Relaxed crystal structures

GaMoO3 (R32), relaxed in r2SCAN+U:
{"group": "R32", "cell": {"a": 5.08, "c": 28.984}, "sites": [["Mo", "6c", 0, 0, 0.0507], ["Mo", "6c", 0, 0, 0.2938], ["Ga", "6c", 0, 0, 0.194], ["Ga", "6c", 0, 0, 0.4517], ["O", "9d", 0.6902, 0, 0], ["O", "18f", 0.3003, -0.0119, 0.2434], ["O", "9e", 0.695, 0, 0.5]]}

ScMoO3 (R32), relaxed in r2SCAN+U:
{"group": "R32", "cell": {"a": 5.325, "c": 29.037}, "sites": [["Mo", "6c", 0, 0, 0.0489], ["Mo", "6c", 0, 0, 0.2971], ["Sc", "6c", 0, 0, 0.1956], ["Sc", "6c", 0, 0, 0.4479], ["O", "9d", 0.6932, 0, 0], ["O", "18f", 0.3009, -0.0018, 0.2483], ["O", "9e", 0.7004, 0, 0.5]]}

FeMo2O4 (C2/m), relaxed in r2SCAN+U:
{"group": "I2/m", "cell": {"a": 5.512, "b": 3.147, "c": 10.256, "beta": 103.95}, "sites": [["Fe", "2a", 0, 0, 0], ["Mo", "4i", 0.4925, 0, 0.2317], ["O", "4i", 0.254, 0, 0.368], ["O", "4i", 0.1883, 0, 0.8538]]}

FeMo2O4 (Cmcm), relaxed in r2SCAN+U:
{"group": "Cmcm", "cell": {"a": 3.015, "b": 10.201, "c": 10.207}, "sites": [["Fe", "4c", 0, 0.3836, 0.25], ["Mo", "8f", 0, 0.1307, 0.0716], ["O", "4c", 0, 0.0237, 0.25], ["O", "4b", 0, 0.5, 0], ["O", "8f", 0, 0.2269, 0.6165]]}
